Relaxed point defects in ZnMgS2 (Pna21)

Each is one defect in a periodic cell, named by the atoms that it adds and removes. Nearby atoms may have rearranged, and its site needn't be the most stable one. Unless it was free, the lattice is the bulk crystal's, which may come from another functional.

Mg in place of one S atom (Mg17S31Zn16, charge -1, atomic moments summing to 0.4 μB), relaxed in r2SCAN+rVV10:
64
Lattice="-6.7502 -7.8166 6.3429 6.7502 -7.8166 6.3429 -6.7502 7.8166 6.3429" pbc="T T T"
S 0.623 -2.864 2.487
Zn -0.525 -0.937 3.21
S -0.467 -0.929 5.546
S 2.811 -6.786 5.615
S -0.587 -4.941 5.627
S -3.865 -2.975 5.561
S -3.929 1.028 5.647
S -3.939 -6.791 5.672
Zn 3.993 -4.914 6.338
Zn -6.166 -6.83 6.405
Zn 0.59 -6.832 6.364
Zn -2.803 -4.878 6.416
Mg 0.623 -2.951 6.352
Mg -2.748 -0.976 6.415
Zn -6.156 1.011 6.38
Zn -2.78 2.914 6.397
Mg -6.134 4.879 6.388
Mg -6.118 -2.882 6.578
Zn -8.262 -2.979 8.05
S 0.492 -6.843 8.699
S 3.812 -4.904 8.733
S -2.917 -4.761 8.725
S -6.203 0.876 8.708
S -2.836 3.011 8.73
S 0.66 -10.676 8.822
S 4.012 -8.851 8.782
S -2.747 -8.833 8.788
S -6.245 -6.809 8.753
S 0.598 -2.876 8.801
S -2.688 -1.011 8.828
Zn -4.371 -2.822 9.266
Zn -0.517 -8.774 9.514
Mg -3.927 -6.814 9.521
Mg -0.642 -4.84 9.544
Mg -6.799 -1.43 9.505
Mg -3.908 0.963 9.499
Mg -7.293 2.897 9.523
Zn -3.897 -10.719 9.554
Zn 2.875 -10.746 9.574
Mg 2.748 -6.926 9.563
Zn -0.51 -0.958 9.571
Mg -7.226 -4.73 9.659
S -0.4 -8.69 11.819
S -3.851 -3 11.807
S -3.834 -10.791 11.889
S -10.594 -2.996 11.913
S -7.164 -0.947 11.906
S -0.456 -0.922 11.915
S -0.518 -12.766 11.965
S -3.924 -6.815 11.979
S -0.582 -4.92 11.991
S -7.298 -4.967 12.073
Mg -2.67 -8.783 12.73
Zn -2.827 -4.862 12.704
Mg -6.074 -2.95 12.732
Mg -9.455 -0.974 12.672
Mg -2.779 -1.011 12.658
Zn -6.131 -6.872 12.751
S -6.204 -6.872 15.081
S -2.835 -4.837 15.055
S -2.804 -8.823 15.219
Zn -3.982 -10.743 15.937
Mg -3.949 -6.81 15.926
Mg -7.291 -4.852 15.879

Mg in place of one S atom (Mg17S31Zn16, charge -3, atomic moments summing to 0.3 μB), loosely relaxed in r2SCAN+rVV10:
64
Lattice="-6.7502 -7.8166 6.3429 6.7502 -7.8166 6.3429 -6.7502 7.8166 6.3429" pbc="T T T"
S 0.59 -2.862 2.451
Zn -0.535 -0.928 3.208
S -3.827 -2.992 5.449
S -0.49 -0.94 5.548
S 2.826 -6.762 5.615
S -0.597 -4.916 5.642
S -3.974 -6.763 5.736
S -3.936 1 5.658
Zn 0.62 -6.781 6.392
Zn 4.013 -4.818 6.352
Mg 0.596 -2.937 6.384
Mg -2.781 -1.021 6.43
Zn -6.176 0.979 6.375
Zn -2.77 2.873 6.415
Mg -6.14 4.868 6.36
Zn -6.208 -6.776 6.453
Zn -2.822 -4.85 6.458
Mg -6.042 -2.899 6.62
Zn -8.193 -3.04 8.05
S 0.648 -10.678 8.708
S 4.01 -8.832 8.745
S 0.497 -6.825 8.722
S 3.809 -4.937 8.726
S -6.263 0.889 8.703
S -2.891 2.964 8.745
S -2.771 -8.846 8.791
S -6.251 -6.8 8.798
S -2.93 -4.741 8.755
S 0.638 -2.868 8.833
S -2.588 -0.982 8.818
Zn -4.567 -2.645 9.053
Zn -3.937 -10.738 9.523
Zn 2.865 -10.744 9.483
Zn -0.51 -8.788 9.47
Mg -3.919 -6.809 9.545
Mg -0.656 -4.822 9.539
Mg -3.969 0.864 9.507
Mg -7.296 2.911 9.538
Mg 2.757 -6.92 9.569
Mg -6.891 -1.449 9.615
Zn -0.443 -0.922 9.588
Mg -7.073 -4.58 9.718
S -3.917 -10.795 11.838
S -0.36 -8.719 11.763
S -3.814 -3.048 11.815
S -0.53 -12.76 11.898
S -10.587 -3.028 11.925
S -0.443 -0.907 11.936
S -3.858 -6.925 12.011
S -0.572 -4.932 11.978
S -7.224 -0.848 12.004
S -7.29 -5.041 12.122
Mg -6.098 -2.931 12.554
Mg -2.798 -1.026 12.614
Zn -2.832 -4.91 12.707
Mg -9.51 -0.967 12.683
Mg -2.571 -8.951 12.82
Zn -6.076 -6.918 12.76
S -6.154 -6.844 15.093
S -2.82 -4.849 15.054
S -2.824 -8.772 15.31
Mg -7.313 -4.84 15.821
Zn -3.891 -10.763 15.923
Mg -3.934 -6.777 15.997

Zn in place of one S atom (Mg16S31Zn17, charge +4), relaxed in r2SCAN+rVV10:
64
Lattice="-6.7502 -7.8166 6.3429 6.7502 -7.8166 6.3429 -6.7502 7.8166 6.3429" pbc="T T T"
S 0.66 -2.899 2.444
Zn -0.463 -1.015 3.131
S -3.811 -2.927 5.541
S -0.325 -0.938 5.459
S -3.975 -6.798 5.613
S -0.615 -4.955 5.633
S 2.725 -6.798 5.7
S -4.039 0.978 5.655
Mg -2.537 -0.952 6.211
Zn -6.319 1.321 6.236
Zn -6.174 -6.844 6.336
Zn -2.837 -4.912 6.332
Mg 0.667 -2.987 6.303
Zn 0.521 -6.823 6.417
Zn 3.896 -4.91 6.39
Zn -2.861 2.915 6.413
Mg -6.134 4.924 6.372
Zn -5.189 -0.83 7.161
S -3.377 -1.085 8.565
S -6.175 -6.918 8.66
S 0.479 -6.918 8.743
S -2.916 -4.876 8.667
S 3.864 -4.848 8.725
S 0.632 -2.946 8.748
S -6.337 0.939 8.651
S -2.975 2.931 8.709
S 4.038 -8.816 8.821
S -2.735 -8.881 8.874
S 0.603 -10.775 8.969
Zn 2.967 -10.719 9.519
Zn -0.546 -8.794 9.505
Mg 2.752 -6.871 9.503
Mg -0.618 -4.895 9.456
Zn -3.907 -10.762 9.582
Mg -3.938 -6.893 9.582
Mg -7.366 3.038 9.553
Mg -7.539 -5.302 9.696
Zn -3.54 -3.024 9.722
Zn -0.094 -1.039 9.666
Mg -4.079 1.022 9.656
Zn -7.682 -0.511 9.797
Mg 0.597 -10.925 11.532
S -0.669 -12.859 11.938
S -3.796 -10.809 11.891
S -0.721 -4.754 11.887
S -10.611 -3.004 11.906
S -3.945 -2.961 11.923
S -7.259 -0.945 11.948
S -0.532 -0.927 11.863
S -3.901 -6.792 12.002
S -7.366 -4.974 12.046
S -0.35 -8.749 12.069
Mg -2.761 -8.809 12.745
Zn -6.107 -6.858 12.681
Mg -2.804 -0.95 12.732
Zn -2.886 -4.868 12.752
Mg -6.213 -2.975 12.786
Mg -9.57 -0.975 12.771
S -6.282 -6.939 14.995
S -2.875 -4.84 15.057
S -2.857 -8.866 15.169
Mg -7.486 -5.047 15.833
Mg -4.019 -6.813 15.865
Zn -3.929 -10.801 15.951

Zn in place of one S atom (Mg16S31Zn17, charge -2), relaxed in r2SCAN+rVV10:
64
Lattice="-6.7502 -7.8166 6.3429 6.7502 -7.8166 6.3429 -6.7502 7.8166 6.3429" pbc="T T T"
S 0.574 -2.901 2.456
Zn -0.512 -0.919 3.195
S -3.88 -2.994 5.415
S -0.471 -0.906 5.527
S 2.741 -6.819 5.574
S -0.584 -4.885 5.601
S -4.003 -6.734 5.683
S -3.945 0.992 5.655
Zn 3.901 -4.917 6.29
Mg -6.205 -3.018 6.32
Zn -2.777 2.922 6.332
Zn 0.541 -6.757 6.407
Zn -6.223 -6.741 6.396
Zn -2.81 -4.824 6.381
Mg 0.596 -2.914 6.37
Mg -2.777 -1.039 6.36
Zn -6.167 0.829 6.424
Mg -6.159 4.846 6.357
S 3.776 -4.857 8.627
S 0.54 -6.879 8.729
S -6.319 -6.726 8.724
S -2.804 -4.818 8.712
S -6.298 0.605 8.724
S -2.943 2.958 8.668
S -2.833 -8.83 8.844
S 4.025 -8.813 8.809
S 0.54 -2.895 8.815
Zn -5.945 -2.537 8.788
S -2.602 -1.016 8.789
Zn 2.798 -10.742 9.421
Zn -0.515 -8.859 9.4
Mg -7.44 -4.509 9.402
Zn -3.955 -10.754 9.521
Mg -3.999 -6.762 9.497
Zn -0.447 -0.895 9.547
Mg -3.999 0.846 9.455
Mg -7.241 2.759 9.495
Mg 2.804 -6.867 9.567
Mg -0.582 -4.918 9.589
Zn -3.858 -2.864 9.702
Zn -7.834 -1.645 9.847
S -0.499 -8.786 11.734
S -0.677 -12.796 11.794
S -10.626 -2.995 11.844
S -3.887 -10.799 11.857
S -3.948 -6.787 11.947
S -7.338 -4.94 11.878
Mg -6.04 -2.809 11.925
S -0.403 -0.894 11.892
S -0.513 -5.032 12.029
S -7.393 -0.767 12.04
S -3.588 -3 12.052
Mg -2.734 -8.799 12.669
Zn -6.175 -6.787 12.671
Mg -2.691 -0.898 12.725
Zn -2.729 -4.979 12.795
Mg -9.637 -0.954 12.774
S -6.106 -2.855 14.871
S -6.232 -6.795 15.007
S -3.038 -8.795 15.096
S -2.798 -4.871 15.106
Mg -7.354 -4.764 15.698
Zn -4 -10.771 15.831
Mg -4.013 -6.774 15.937

Zn in place of one S atom (Mg16S31Zn17, charge -4), relaxed in r2SCAN+rVV10:
64
Lattice="-6.7502 -7.8166 6.3429 6.7502 -7.8166 6.3429 -6.7502 7.8166 6.3429" pbc="T T T"
S 0.631 -2.77 2.439
Zn -0.546 -0.922 3.232
S -3.891 -3.014 5.414
S -0.531 -0.904 5.564
S -4.007 -6.752 5.664
S -0.564 -4.843 5.672
S -3.985 0.99 5.669
Zn 3.89 -4.998 6.233
Mg -6.143 4.87 6.345
Zn 0.576 -6.798 6.4
Zn -6.233 -6.722 6.379
Zn -2.818 -4.842 6.358
Mg 0.611 -2.863 6.412
Mg -2.87 -1.053 6.444
Zn -6.216 0.918 6.406
Mg -6.165 -2.919 6.49
Zn -2.797 2.896 6.477
S 3.877 -4.894 8.602
S -6.288 -6.855 8.706
S 0.606 -6.868 8.732
S -2.686 -4.964 8.673
S -6.433 1.144 8.668
S 4.007 -8.827 8.804
S 0.693 -2.856 8.844
S -2.474 -1.137 8.803
S -2.969 2.901 8.75
S -2.828 -8.823 8.859
Zn -5.967 -2.609 8.899
Zn 2.709 -10.721 9.428
Zn -0.519 -8.817 9.429
Mg -7.252 -4.653 9.383
Zn -3.884 -10.804 9.519
Mg -4.007 -6.778 9.532
Mg -0.477 -4.871 9.538
Zn -7.467 -1.022 9.524
Mg -4.682 -0.325 9.525
Mg 2.859 -6.848 9.588
Zn -3.857 -3.104 9.567
Zn -0.376 -0.865 9.565
Mg -7.316 3.108 9.588
Mg -6.114 -2.826 11.518
S -0.645 -12.731 11.841
S -0.511 -8.738 11.76
S -4.04 0.914 11.811
S -3.883 -10.811 11.878
S -7.415 -4.977 11.929
S -10.605 -3.01 11.868
S -0.419 -0.881 11.908
S -3.971 -6.792 11.977
S -0.556 -4.949 11.957
S -3.665 -3.011 12.017
S -7.414 -0.74 12.007
Mg -2.738 -8.8 12.686
Zn -6.221 -6.77 12.706
Mg -2.737 -0.934 12.704
Zn -2.758 -4.937 12.785
Mg -9.622 -0.963 12.782
S -6.168 -2.827 14.919
S -6.193 -6.754 15.043
S -2.959 -8.774 15.109
S -2.84 -4.802 15.104
Mg -7.41 -4.746 15.721
Zn -3.817 -10.791 15.854
Mg -3.965 -6.764 15.921

Zn in place of one S atom (Mg16S31Zn17, charge +3, atomic moments summing to 0.5 μB), loosely relaxed in r2SCAN+rVV10:
64
Lattice="-6.7502 -7.8166 6.3429 6.7502 -7.8166 6.3429 -6.7502 7.8166 6.3429" pbc="T T T"
S 0.639 -2.903 2.417
Zn -0.487 -1.021 3.148
S -0.404 -0.926 5.472
S -3.978 -6.78 5.611
S -0.622 -4.961 5.595
S -3.835 -2.922 5.597
S -3.972 1.056 5.603
S 2.736 -6.793 5.684
Mg -2.653 -0.889 6.222
Zn -6.193 -6.865 6.305
Zn -2.828 -4.904 6.344
Mg 0.613 -2.97 6.319
Zn -6.186 1.131 6.25
Zn -2.848 2.963 6.348
Mg -6.162 4.905 6.325
Zn 0.525 -6.812 6.394
Zn 3.9 -4.888 6.367
Zn -5.428 -1.464 7.888
S -6.216 -6.908 8.642
S 0.488 -6.899 8.717
S -2.898 -4.848 8.684
S 3.861 -4.792 8.693
S -2.929 -1.009 8.704
S -6.204 0.818 8.667
S -2.926 2.99 8.661
S -2.757 -8.849 8.84
S 4.016 -8.821 8.824
S 0.581 -2.898 8.762
S 0.609 -10.733 8.984
Zn 2.956 -10.725 9.541
Mg -3.969 -6.864 9.55
Mg 2.772 -6.832 9.492
Mg -0.59 -4.889 9.506
Zn -0.503 -1.012 9.517
Mg -7.333 2.975 9.507
Zn -3.92 -10.74 9.554
Zn -0.582 -8.736 9.561
Mg -7.502 -5.183 9.631
Mg -3.938 1.046 9.631
Zn -3.523 -2.968 9.718
Zn -7.6 -0.651 9.77
Mg 0.57 -10.865 11.603
S -0.545 -0.933 11.821
S -0.665 -12.847 11.92
S -3.848 -10.803 11.871
S -10.63 -2.957 11.871
S -3.916 -2.964 11.926
S -0.428 -8.725 11.991
S -3.946 -6.775 11.974
S -7.339 -4.915 11.998
S -0.65 -4.888 11.951
S -7.252 -0.955 11.951
Mg -2.786 -8.793 12.682
Zn -6.153 -6.837 12.671
Zn -2.847 -4.894 12.736
Mg -9.575 -0.96 12.747
Mg -2.782 -0.943 12.737
Mg -6.176 -2.958 12.814
S -6.279 -6.941 14.987
S -2.807 -8.855 15.127
S -2.871 -4.854 15.06
Mg -7.434 -5.007 15.805
Zn -3.972 -10.739 15.911
Mg -4.021 -6.846 15.861

Zn in place of one S atom (Mg16S31Zn17, charge -3, atomic moments summing to 0.4 μB), relaxed in r2SCAN+rVV10:
64
Lattice="-6.7502 -7.8166 6.3429 6.7502 -7.8166 6.3429 -6.7502 7.8166 6.3429" pbc="T T T"
S 0.632 -2.806 2.422
Zn -0.522 -0.936 3.2
S -3.911 -2.992 5.456
S -0.479 -0.886 5.529
S -4.02 -6.738 5.645
S -0.561 -4.844 5.649
S -3.967 1.016 5.649
Zn 3.877 -4.984 6.227
Zn -2.809 -4.841 6.342
Mg -6.142 4.852 6.329
Zn -6.242 -6.751 6.361
Zn 0.549 -6.768 6.447
Mg 0.621 -2.866 6.394
Mg -2.797 -1.005 6.352
Zn -6.193 0.892 6.385
Mg -6.174 -3.047 6.544
Zn -2.788 2.928 6.451
S 3.832 -4.878 8.593
S -6.281 -6.846 8.689
S -2.706 -4.931 8.662
S -2.497 -1.039 8.738
S -6.437 1.012 8.667
S -2.961 2.899 8.727
S 4.011 -8.84 8.816
S 0.574 -6.881 8.767
S 0.646 -2.852 8.831
S -2.812 -8.82 8.887
Zn -5.966 -2.611 9.001
Mg -7.323 -4.668 9.327
Zn -3.884 -10.807 9.502
Zn 2.714 -10.728 9.457
Zn -0.504 -8.855 9.467
Mg -3.997 -6.773 9.53
Zn -3.756 -2.981 9.462
Zn -0.391 -0.855 9.542
Mg 2.845 -6.853 9.569
Mg -0.501 -4.874 9.557
Mg -7.279 3.035 9.556
Zn -7.525 -1.062 9.653
Mg -4.626 -0.252 9.658
S -0.664 -12.761 11.826
S -0.464 -8.82 11.812
Mg -6.131 -2.778 11.769
S -3.877 -10.811 11.861
S -7.395 -4.941 11.864
S -10.605 -2.991 11.855
S -3.664 -3.012 11.932
S -0.433 -0.902 11.885
S -4.054 0.904 11.869
S -3.947 -6.784 11.971
S -0.556 -4.98 11.977
S -7.455 -0.709 12.055
Mg -2.727 -8.805 12.677
Zn -6.193 -6.744 12.673
Mg -2.733 -0.96 12.728
Zn -2.764 -4.918 12.786
Mg -9.672 -0.943 12.811
S -6.145 -2.835 14.868
S -6.198 -6.749 15.009
S -2.958 -8.779 15.107
S -2.825 -4.793 15.104
Mg -7.406 -4.747 15.707
Zn -3.872 -10.769 15.846
Mg -3.97 -6.759 15.896

One interstitial Mg atom (Mg41S80Zn40, charge +2), relaxed in r2SCAN+rVV10:
161
Lattice="0 15.6333 0 6.7502 7.8166 -12.6858 -13.5005 7.8166 -6.3429" pbc="T T T"
S -2.736 14.679 -16.718
S -6.272 16.56 -16.672
S -2.822 18.537 -16.731
S -6.238 24.368 -16.683
S -2.864 26.434 -16.701
S -6.129 20.557 -16.59
S -2.753 22.394 -16.59
S -6.148 28.391 -16.602
Zn -3.964 12.649 -15.86
Mg -3.959 24.407 -15.862
Mg -7.336 26.375 -15.851
Mg -0.578 26.386 -15.863
Zn -7.318 14.639 -15.839
Zn -0.509 14.579 -15.802
Mg -4.053 16.581 -15.773
Mg -7.36 18.583 -15.847
Mg -0.532 18.678 -15.763
Zn -3.941 20.55 -15.835
Zn -7.288 22.469 -15.836
Zn -0.533 22.486 -15.838
S -3.865 12.672 -13.551
S 2.881 12.646 -13.51
S -7.237 14.7 -13.515
S -0.506 14.71 -13.511
S -3.871 20.443 -13.523
S 2.888 20.466 -13.507
S -7.243 22.517 -13.5
S -0.492 22.518 -13.517
S -0.606 10.696 -13.431
S -3.975 16.663 -13.376
S 2.735 16.659 -13.437
S -7.345 18.514 -13.411
S -0.601 18.518 -13.37
S -3.988 24.477 -13.42
S 2.765 24.478 -13.426
S -7.348 26.323 -13.406
Zn -2.827 10.745 -12.712
Zn 3.922 10.732 -12.683
Mg -6.153 12.688 -12.689
Mg 0.596 12.681 -12.687
Mg -9.532 14.67 -12.718
Mg -2.782 14.662 -12.66
Mg 3.939 14.673 -12.68
Zn -6.22 16.613 -12.669
Zn -9.58 18.548 -12.707
Zn 3.893 18.54 -12.662
Mg -6.158 20.507 -12.67
Mg 0.612 20.526 -12.663
Mg -9.526 22.479 -12.665
Mg -2.778 22.474 -12.718
Mg 3.974 22.492 -12.698
Zn -6.208 24.427 -12.68
Zn 0.543 24.431 -12.686
Zn -9.571 26.37 -12.675
Zn 0.548 16.612 -12.642
Zn -2.821 18.563 -12.635
S 0.503 8.741 -10.358
S -2.865 10.816 -10.38
S 3.875 10.8 -10.352
S -9.617 18.585 -10.374
S 3.986 6.774 -10.256
S -9.627 10.803 -10.319
S 0.625 12.761 -10.251
S -9.506 14.606 -10.275
S -6.248 16.551 -10.339
S 0.513 16.554 -10.325
S -2.877 18.615 -10.32
S 3.884 18.599 -10.333
S -2.748 22.393 -10.281
S -6.246 24.37 -10.321
S -6.135 12.747 -10.24
S -2.756 14.597 -10.232
S 4.002 14.598 -10.241
S -6.149 20.585 -10.214
S 0.624 20.566 -10.233
S -9.531 22.39 -10.194
Mg -3.92 8.775 -9.618
Zn -10.699 12.739 -9.592
Zn -10.715 20.455 -9.588
Mg 2.787 8.777 -9.538
Mg -7.337 10.757 -9.542
Mg -0.578 10.761 -9.546
Zn -3.911 12.702 -9.509
Zn 2.84 12.708 -9.5
Zn -7.297 14.646 -9.515
Zn -0.53 14.646 -9.494
Mg -10.723 16.586 -9.544
Mg -3.964 16.592 -9.514
Mg 2.8 16.588 -9.496
Mg -7.343 18.565 -9.53
Mg -0.581 18.572 -9.511
Zn -3.914 20.529 -9.503
Zn 2.842 20.511 -9.501
Zn -7.306 22.474 -9.515
Zn -0.531 22.467 -9.523
Mg -10.701 24.416 -9.518
S -10.773 20.256 -7.25
S 2.893 4.822 -7.167
S -0.473 6.88 -7.191
S -3.839 8.84 -7.158
S -3.879 12.646 -7.175
S 2.893 12.656 -7.165
S -10.714 12.76 -7.23
S -7.254 14.693 -7.176
S -0.498 14.717 -7.166
S -3.897 20.472 -7.171
S -7.33 6.962 -7.096
S 2.766 8.844 -7.097
S -0.587 10.694 -7.102
S -10.764 16.618 -7.094
S -3.992 16.665 -7.074
S 2.78 16.658 -7.052
S -7.378 18.515 -7.082
S -0.611 18.5 -7.07
S -10.633 8.82 -7.004
S -7.381 10.641 -7.031
Zn -5.947 8.794 -6.462
Zn -9.697 10.947 -6.454
Mg -9.709 22.191 -6.539
Mg 0.602 4.862 -6.371
Mg -2.733 6.803 -6.356
Mg 0.597 12.696 -6.379
Mg -6.176 20.507 -6.355
Zn -12.959 8.796 -6.304
Zn 0.55 8.794 -6.348
Zn -2.775 10.785 -6.341
Mg -12.987 12.707 -6.341
Mg -6.147 12.703 -6.34
Mg -9.523 14.691 -6.341
Mg -2.783 14.67 -6.35
Zn -12.974 16.601 -6.332
Zn -6.208 16.613 -6.348
Zn 0.558 16.615 -6.324
Zn -9.589 18.466 -6.344
Zn -2.834 18.558 -6.341
Mg -13.017 20.457 -6.349
Mg -8.454 8.802 -5.326
S 0.492 8.74 -4.014
S -6.296 8.774 -4.049
S -2.892 10.795 -4.017
S -6.254 16.562 -4.014
S 0.52 16.559 -3.977
S -2.878 18.617 -4.003
S -6.128 4.936 -3.917
S 0.582 4.946 -3.926
S -2.783 6.789 -3.919
S -6.113 12.785 -3.909
S 0.577 12.75 -3.937
S -2.756 14.607 -3.904
Mg -0.592 2.939 -3.189
Zn -0.555 6.844 -3.168
Mg -3.934 8.785 -3.176
Mg -0.6 10.748 -3.194
Zn -0.54 14.652 -3.165
Mg -3.965 16.6 -3.181
Zn -3.899 4.885 -3.149
Zn -3.888 12.72 -3.148
S -0.537 6.897 -0.836
S -0.66 10.645 -0.751
S -0.473 14.713 -0.825
S -0.59 2.856 -0.739

One Mg vacancy (Mg39S80Zn40, charge -2), relaxed in r2SCAN+rVV10:
159
Lattice="0 15.6333 0 6.7502 7.8166 -12.6858 -13.5005 7.8166 -6.3429" pbc="T T T"
S -6.255 16.553 -16.685
S -2.859 18.624 -16.689
S -6.259 24.386 -16.691
S -2.866 26.431 -16.681
S -2.761 14.603 -16.585
S -6.124 20.59 -16.638
S -2.751 22.413 -16.589
S -6.135 28.39 -16.584
Mg -7.302 18.646 -15.953
Zn -7.288 14.665 -15.853
Mg -3.97 16.625 -15.895
Mg -0.596 18.571 -15.872
Zn -3.997 20.521 -15.884
Zn -7.23 22.403 -15.874
Zn -0.555 22.471 -15.855
Mg -3.977 24.395 -15.898
Mg -7.332 26.383 -15.873
Mg -0.581 26.39 -15.862
Zn -3.916 12.705 -15.848
Zn -0.541 14.65 -15.846
S 2.872 12.645 -13.512
S -3.884 12.656 -13.505
S -7.259 14.705 -13.511
S -0.499 14.704 -13.507
S -7.372 18.502 -13.453
S -3.859 20.463 -13.51
S 2.875 20.462 -13.514
S -7.265 22.542 -13.501
S -0.507 22.523 -13.511
S -0.614 10.696 -13.413
S 2.791 16.63 -13.402
S -3.993 16.659 -13.429
S -0.604 18.498 -13.416
S -3.988 24.488 -13.431
S 2.758 24.475 -13.416
S -7.364 26.331 -13.422
Mg -6.166 20.506 -12.759
Zn -2.837 10.743 -12.684
Zn 4.005 10.734 -12.712
Mg -6.175 12.692 -12.687
Mg 0.61 12.691 -12.688
Mg 4.091 14.619 -12.704
Mg -9.547 14.667 -12.682
Mg -2.788 14.673 -12.696
Zn -6.221 16.626 -12.691
Zn 0.574 16.608 -12.682
Zn 3.929 18.544 -12.687
Zn -9.576 18.558 -12.686
Zn -2.837 18.558 -12.688
Mg 0.588 20.505 -12.705
Mg -9.543 22.49 -12.692
Mg -2.799 22.482 -12.705
Mg 3.977 22.488 -12.705
Zn -6.212 24.431 -12.681
Zn 0.551 24.429 -12.686
Zn -9.587 26.375 -12.675
S -9.632 10.803 -10.352
S 3.984 6.781 -10.254
S 0.495 8.741 -10.345
S -2.875 10.798 -10.34
S 3.863 10.793 -10.347
S -9.518 14.592 -10.252
S -6.251 16.56 -10.345
S 0.5 16.556 -10.344
S -9.633 18.609 -10.343
S -2.875 18.611 -10.344
S 3.872 18.615 -10.344
S -6.146 20.574 -10.28
S 0.606 20.573 -10.261
S -2.768 22.419 -10.253
S -6.253 24.386 -10.337
S -6.145 12.756 -10.241
S 0.609 12.76 -10.24
S -2.769 14.601 -10.246
S 4.002 14.604 -10.239
S -9.523 22.424 -10.243
Mg -3.969 8.781 -9.519
Mg 2.797 8.79 -9.531
Mg -7.365 10.763 -9.5
Mg -0.583 10.761 -9.521
Zn -3.928 12.705 -9.5
Zn 2.856 12.711 -9.522
Zn -7.316 14.654 -9.495
Zn -0.545 14.651 -9.501
Mg -10.72 16.579 -9.502
Mg -3.97 16.6 -9.519
Mg 2.801 16.582 -9.532
Mg -7.344 18.58 -9.532
Mg -0.586 18.573 -9.528
Zn -10.669 20.522 -9.499
Zn -3.933 20.522 -9.516
Zn 2.831 20.523 -9.51
Zn -7.298 22.466 -9.51
Zn -0.548 22.468 -9.505
Mg -10.723 24.434 -9.497
Zn -10.693 12.698 -9.399
S 2.871 4.835 -7.182
S -0.504 6.892 -7.178
S -3.888 12.65 -7.163
S 2.869 12.652 -7.17
S -7.285 14.714 -7.161
S -0.512 14.711 -7.163
S -10.618 20.467 -7.163
S -3.881 20.469 -7.18
S -7.247 22.516 -7.17
S -10.743 8.838 -7.065
S -3.978 8.841 -7.077
S 2.759 8.848 -7.085
S -7.363 10.681 -7.063
S -0.615 10.699 -7.078
S -10.732 12.634 -7.144
S -10.738 16.668 -7.068
S -3.984 16.669 -7.076
S 2.75 16.667 -7.084
S -7.354 18.511 -7.082
S -0.614 18.509 -7.092
Zn -13.01 8.886 -6.366
Zn -9.651 10.819 -6.369
Mg -6.195 12.693 -6.354
Mg -9.632 14.584 -6.367
Zn -13.009 16.525 -6.372
Mg 0.586 4.872 -6.339
Mg -2.781 6.843 -6.333
Zn -6.208 8.801 -6.338
Zn 0.546 8.797 -6.327
Zn -2.835 10.741 -6.33
Mg 0.589 12.695 -6.343
Mg -2.797 14.667 -6.338
Zn -6.216 16.604 -6.341
Zn 0.536 16.627 -6.314
Zn -9.588 18.539 -6.34
Zn -2.824 18.566 -6.323
Mg -12.91 20.507 -6.347
Mg -6.162 20.504 -6.341
Mg -9.544 22.499 -6.349
S -6.234 8.736 -3.995
S 0.501 8.746 -4.008
S -2.869 10.791 -3.992
S -6.234 16.563 -4
S 0.489 16.587 -3.989
S -2.844 18.616 -3.999
S -6.129 4.938 -3.899
S 0.622 4.953 -3.938
S -2.749 6.782 -3.907
S -6.136 12.756 -3.903
S 0.611 12.757 -3.902
S -2.759 14.602 -3.897
Mg -3.944 8.76 -3.158
Mg -0.576 10.749 -3.16
Zn -3.918 12.704 -3.163
Zn -0.531 14.667 -3.151
Mg -3.944 16.615 -3.167
Mg -0.556 3 -3.057
Zn -3.894 4.889 -3.149
Zn -0.518 6.828 -3.062
S -0.426 6.805 -0.805
S -0.49 14.701 -0.826
S -0.584 2.945 -0.679
S -0.604 10.7 -0.724
